Relaxed surfaces of Ba2Zn2BrF7 (P21/m)

Miller indices refer to the conventional cell with roughly a = 7.7 Å, b = 5.8 Å, c = 9.1 Å, beta = 106.5°. A slab's termination, or an adsorbate's site, needn't be the most stable one. Unless it was free, the lattice is the bulk crystal's, which may come from another functional.

A (001) slab (8 Ba, 4 Br, 28 F and 8 Zn atoms), relaxed in r2SCAN:
48
Lattice="5.8374 0 0 0 7.733 0 0 0 32.5409" pbc="T T F"
Br 1.459 6.052 7.849
Ba 4.378 7.693 8.616
F 3.009 2.057 9.031
F 5.747 2.057 9.031
Zn 4.378 3.2 9.844
Zn 1.459 5.751 10.367
F 2.994 4.434 10.509
F 5.762 4.434 10.509
F 0.045 7.201 10.61
F 2.874 7.201 10.61
Ba 1.459 1.752 11.301
F 4.378 1.979 11.423
F 1.459 5.662 12.459
Ba 4.378 6.012 12.579
F 2.95 0.57 13.325
F 5.806 0.57 13.325
F 0.011 3.366 13.339
F 2.907 3.366 13.339
Zn 4.378 1.975 13.447
Zn 1.459 4.51 14.114
F 0.009 5.716 14.878
F 2.91 5.716 14.878
Ba 1.459 0.109 15.474
Br 4.378 1.678 16.017
Br 1.459 3.4 16.524
Ba 4.378 4.968 17.067
F 2.928 7.094 17.663
F 5.828 7.094 17.663
Zn 4.378 0.568 18.427
Zn 1.459 3.102 19.094
F 2.93 1.711 19.202
F 5.826 1.711 19.202
F 0.031 4.507 19.216
F 2.887 4.507 19.216
Ba 1.459 6.798 19.962
F 4.378 7.148 20.082
F 1.459 3.099 21.118
Ba 4.378 3.325 21.24
F 2.964 5.61 21.931
F 5.793 5.61 21.931
F 0.076 0.643 22.032
F 2.843 0.643 22.032
Zn 4.378 7.059 22.174
Zn 1.459 1.878 22.697
F 0.09 3.02 23.51
F 2.829 3.02 23.51
Ba 1.459 5.118 23.925
Br 4.378 6.758 24.692

A (001) slab (8 Ba, 4 Br, 28 F and 8 Zn atoms), relaxed in r2SCAN:
48
Lattice="5.8374 0 0 0 7.733 0 0 0 33.6676" pbc="T T F"
Br 4.378 4.798 8.096
Ba 4.378 0.087 9.19
F 2.946 2.073 9.589
F 5.81 2.073 9.589
Zn 4.378 3.405 10.104
F 0.105 7.101 11.049
F 2.813 7.101 11.049
F 0.001 4.372 11.219
F 2.918 4.372 11.219
Zn 1.459 5.683 11.269
Ba 1.459 1.873 11.79
F 4.378 2.076 11.851
Ba 4.378 5.944 13.206
F 1.459 5.739 13.255
F 2.972 0.554 13.783
F 5.784 0.554 13.783
Zn 4.378 1.98 13.843
F 0.022 3.366 13.935
F 2.897 3.366 13.935
Zn 1.459 4.437 14.846
F 2.935 5.685 15.514
F 5.821 5.685 15.514
Ba 1.459 0.104 15.934
Br 4.378 1.702 16.493
Br 1.459 3.376 17.174
Ba 4.378 4.973 17.733
F 0.016 7.125 18.154
F 2.903 7.125 18.154
Zn 4.378 0.64 18.822
F 2.94 1.711 19.733
F 5.816 1.711 19.733
Zn 1.459 3.098 19.824
F 0.053 4.524 19.885
F 2.866 4.524 19.885
F 4.378 7.071 20.413
Ba 1.459 6.867 20.462
F 1.459 3.001 21.817
Ba 4.378 3.205 21.877
F 2.92 0.705 22.448
F 5.836 0.705 22.448
Zn 4.378 7.128 22.399
F 3.024 5.71 22.618
F 5.732 5.71 22.618
Zn 1.459 1.673 23.563
F 0.027 3.004 24.078
F 2.892 3.004 24.078
Ba 1.459 4.99 24.478
Br 1.459 0.279 25.571

A (110) slab (12 Ba, 6 Br, 42 F and 12 Zn atoms), relaxed in r2SCAN with the first 32 atoms held:
72
Lattice="9.0505 0 0 2.2689 9.4195 0 0 0 29.6356" pbc="T T F"
Zn 8.274 2.725 12.235
Zn 3.097 2.829 12.153
F 2.623 4.754 12.469
F 10.136 7.123 12.481
F 1.184 2.297 12.573
F 8.697 4.665 12.585
Zn 3.046 6.694 12.819
Zn 8.223 6.591 12.901
Br 5.641 6.32 13.115
F 3.389 8.651 13.076
F 7.898 8.583 13.19
F 7.931 2.521 14.198
F 3.421 2.648 14.157
Ba 3.319 0.019 14.372
Ba 10.203 9.166 14.586
F 8.697 6.452 14.848
F 2.623 6.585 14.788
Ba 1.116 3.871 15.049
Ba 5.731 3.599 15.264
F 1.12 1.096 15.438
F 5.629 0.97 15.478
F 3.421 4.454 16.445
Br 5.678 6.717 16.521
F 7.931 4.386 16.559
Zn 3.097 6.446 16.734
Zn 8.274 6.343 16.816
F 7.867 1.321 17.063
F 2.623 8.372 17.051
F 10.234 5.914 17.154
F 8.697 8.283 17.166
Zn 0.777 0.893 17.401
Zn 5.954 0.789 17.483
Br 4.798 1.981 7.6
F 1.128 3.358 7.89
Zn 3.009 3.203 8.348
Zn 8.319 3.009 8.522
F 7.63 4.744 8.452
F 3.352 5.077 8.643
F 8.031 1.21 8.728
F 5.644 8.452 9.61
Ba 5.612 5.959 9.682
F 10.18 8.089 9.737
F 2.543 2.867 10.22
Ba 10.185 5.585 10.162
F 8.85 3.182 10.411
Ba 8.061 9.385 10.437
Ba 1.022 0.149 10.505
F 7.867 6.744 10.876
F 3.422 6.884 10.867
Br 5.669 3.141 11.562
F 3.442 0.853 11.904
F 7.9 0.801 11.951
F 1.151 2.816 17.685
F 5.608 2.764 17.732
Br 3.381 0.476 18.073
F 7.898 6.153 18.769
F 3.453 6.293 18.76
Ba 8.029 3.468 19.131
F 0.2 0.435 19.225
Ba 3.258 3.652 19.199
F 6.508 0.751 19.416
Ba 10.185 7.452 19.474
F 10.19 4.948 19.899
F 5.676 4.585 20.025
Ba 5.707 7.078 19.954
F 1.02 2.408 20.908
F 7.967 7.96 20.992
Zn 0.731 0.608 21.113
F 3.689 8.293 21.184
Zn 6.041 0.414 21.287
F 7.923 0.26 21.746
Br 4.252 1.636 22.035

A (210) slab (16 Ba, 8 Br, 56 F and 16 Zn atoms), relaxed in r2SCAN with the first 38 atoms held:
96
Lattice="9.0505 0 0 2.2689 13.8185 0 0 0 28.1915" pbc="T T F"
F 7.898 13.249 11.876
Ba 1.116 4.488 12.069
Zn 3.046 11.345 12.152
Zn 8.223 11.274 12.264
Ba 5.731 4.303 12.361
Br 5.678 7.661 12.514
F 2.623 9.398 12.465
F 8.697 9.352 12.603
Br 5.641 11.089 12.555
Ba 3.319 0.629 12.707
Zn 3.097 7.477 12.805
Zn 8.274 7.406 12.917
Ba 7.935 0.444 13
F 3.421 5.502 13.193
F 7.931 5.475 13.323
F 5.629 1.893 13.435
F 1.12 1.999 13.356
F 1.184 7.114 13.377
F 2.623 11.894 14.046
F 8.697 11.788 14.146
F 7.867 2.75 14.814
F 7.931 7.864 14.836
F 3.421 7.97 14.756
F 1.12 4.389 14.869
F 5.629 4.362 14.999
Ba 10.166 9.42 15.192
Zn 0.777 2.458 15.275
Zn 5.954 2.387 15.387
Ba 5.731 9.234 15.484
F 0.354 0.511 15.588
Br 5.678 12.593 15.637
F 6.428 0.466 15.726
Br 3.372 2.203 15.678
Ba 3.319 5.561 15.83
Zn 3.097 12.408 15.928
Zn 8.274 12.338 16.039
Ba 7.935 5.376 16.123
F 3.421 10.433 16.316
F 8.748 1.522 8.067
Br 5.359 2.572 8.631
F 1.135 6.784 8.604
F 5.689 11.92 8.578
F 3.363 8.367 8.73
F 10.149 11.802 8.651
F 7.916 8.283 8.82
Br 5.596 6.105 9.085
Zn 3.045 6.474 9.144
Ba 3.247 13.307 9.118
Zn 8.302 6.411 9.169
Ba 8.002 13.146 9.229
F 8.485 4.505 9.392
Ba 5.628 9.534 9.485
Zn 8.336 2.502 9.638
F 2.708 4.592 9.56
Zn 3.23 2.67 9.757
Ba 10.184 9.374 9.906
F 3.339 0.638 10.055
F 1.295 2.345 10.177
F 3.397 10.86 10.239
F 7.834 0.595 10.344
F 7.885 10.762 10.333
F 2.551 7.001 10.991
F 8.719 6.825 11.07
F 7.879 2.988 11.528
F 3.525 3.031 11.7
F 10.143 11.642 11.698
F 3.377 13.287 11.768
F 7.942 10.395 16.423
F 5.525 6.832 16.492
F 10.227 12.04 16.493
F 1.171 6.875 16.663
F 9.382 3.038 17.122
F 6.499 2.863 17.2
F 10.267 9.269 17.847
F 3.435 12.92 17.859
F 7.755 7.519 18.015
F 7.923 12.822 17.952
F 5.711 9.226 18.136
Ba 7.917 0.49 18.286
Zn 5.821 7.194 18.434
F 6.342 5.272 18.632
Zn 9.765 7.361 18.553
Ba 3.422 0.329 18.706
F 9.616 5.359 18.799
Zn 6.006 3.39 19.047
Zn 0.748 3.452 19.023
Ba 3.317 10.536 18.963
Br 3.454 3.759 19.107
Ba 8.073 10.375 19.074
F 1.134 1.581 19.371
F 5.687 1.497 19.462
F 10.221 11.88 19.54
F 7.915 3.08 19.587
Br 3.691 7.292 19.56
F 5.63 11.763 19.613
F 9.353 8.342 20.125

A (100) slab (8 Ba, 4 Br, 28 F and 8 Zn atoms), relaxed in r2SCAN:
48
Lattice="5.8374 0 0 0 9.0505 0 0 0 28.6985" pbc="T T F"
F 0.081 5.663 8.011
F 2.838 5.663 8.011
F 0.082 1.168 8.066
F 2.836 1.168 8.066
Ba 1.459 3.419 8.2
F 4.378 7.946 8.735
Ba 1.459 7.947 8.77
Zn 4.378 5.982 9.197
Zn 4.378 0.847 9.255
Br 4.378 3.422 9.757
F 2.929 6.441 10.636
F 5.827 6.441 10.636
F 2.94 0.369 10.708
F 5.816 0.369 10.708
Br 1.459 3.38 11.542
Zn 1.459 5.948 11.919
Zn 1.459 0.789 12.034
F 1.459 7.876 12.558
Ba 4.378 7.935 12.836
Ba 4.378 3.317 13.211
F 0.003 5.624 13.3
F 2.916 5.624 13.3
F 0.045 1.125 13.403
F 2.873 1.125 13.403
F 2.964 7.926 15.295
F 5.792 7.926 15.295
F 2.921 3.426 15.399
F 5.835 3.426 15.399
Ba 1.459 5.733 15.487
Ba 1.459 1.115 15.862
F 4.378 1.174 16.141
Zn 4.378 8.261 16.664
Zn 4.378 3.103 16.779
Br 4.378 5.671 17.156
F 0.022 8.682 17.991
F 2.897 8.682 17.991
F 0.011 2.609 18.063
F 2.908 2.609 18.063
Br 1.459 5.628 18.942
Zn 1.459 8.203 19.444
Zn 1.459 3.069 19.502
Ba 4.378 1.104 19.928
F 1.459 1.104 19.964
Ba 4.378 5.632 20.498
F 3.001 7.882 20.632
F 5.755 7.882 20.632
F 3 3.388 20.687
F 5.756 3.388 20.687

A (111) slab (12 Ba, 6 Br, 42 F and 12 Zn atoms), relaxed in r2SCAN:
72
Lattice="9.6889 0 0 1.3975 10.6786 0 0 0 26.4017" pbc="T T F"
F 1.927 2.496 7.335
Br 9.501 9.413 7.493
Ba 2.918 4.73 8.264
F 10.081 5.379 8.296
F 3.694 7.269 8.299
F 5.605 5.006 8.591
Zn 0.88 1.778 8.664
Ba 6.169 7.604 8.736
F 6.585 10.123 8.844
Zn 6.996 0.329 8.85
F 6.008 2.012 9.066
F 8.805 1.334 9.202
F 1.751 0.385 9.681
F 1.083 3.251 9.969
Ba 2.223 8.577 10.041
Zn 6.042 3.742 10.058
Zn 9.696 5.042 10.125
F 7.979 4.021 10.209
F 4.029 3.506 10.361
F 1.985 5.906 10.372
F 4.8 8.853 10.59
Br 8.84 7.465 10.752
F 6.948 0.118 10.85
Ba 4.165 0.796 10.939
Br 5.749 6.052 11.64
Ba 9.075 1.905 11.882
F 6.166 2.681 11.874
F 9.824 4.594 12.097
F 10.65 9.839 12.074
F 2.105 2.178 12.419
F 3.023 7.546 12.43
Zn 8.672 9.565 12.359
Ba 2.753 4.763 12.526
Zn 4.9 8.303 12.547
F 6.653 9.322 12.673
F 3.938 10.117 12.849
F 7.149 0.561 13.552
F 4.434 1.357 13.729
Zn 6.186 2.376 13.854
Ba 8.334 5.915 13.876
Zn 2.415 1.114 14.043
F 8.063 3.133 13.971
F 8.981 8.501 13.983
F 0.436 0.84 14.328
F 1.262 6.084 14.305
F 4.921 7.998 14.528
Ba 2.011 8.774 14.52
Br 5.337 4.627 14.761
Ba 6.921 9.882 15.463
Br 2.246 3.214 15.65
F 4.139 10.561 15.552
F 6.286 1.825 15.812
F 9.101 4.772 16.029
F 7.057 7.172 16.041
F 3.107 6.658 16.192
Zn 1.39 5.636 16.277
Zn 5.044 6.936 16.344
Ba 8.864 2.102 16.361
F 10.004 7.428 16.433
F 9.335 10.294 16.72
F 2.282 9.345 17.2
F 5.078 8.666 17.336
F 4.502 0.556 17.557
Zn 4.09 10.349 17.552
Ba 4.918 3.074 17.665
Zn 10.207 8.901 17.737
F 5.482 5.672 17.81
F 7.392 3.41 18.102
F 1.006 5.3 18.106
Ba 8.168 5.948 18.137
Br 1.585 1.266 18.909
F 9.159 8.183 19.067
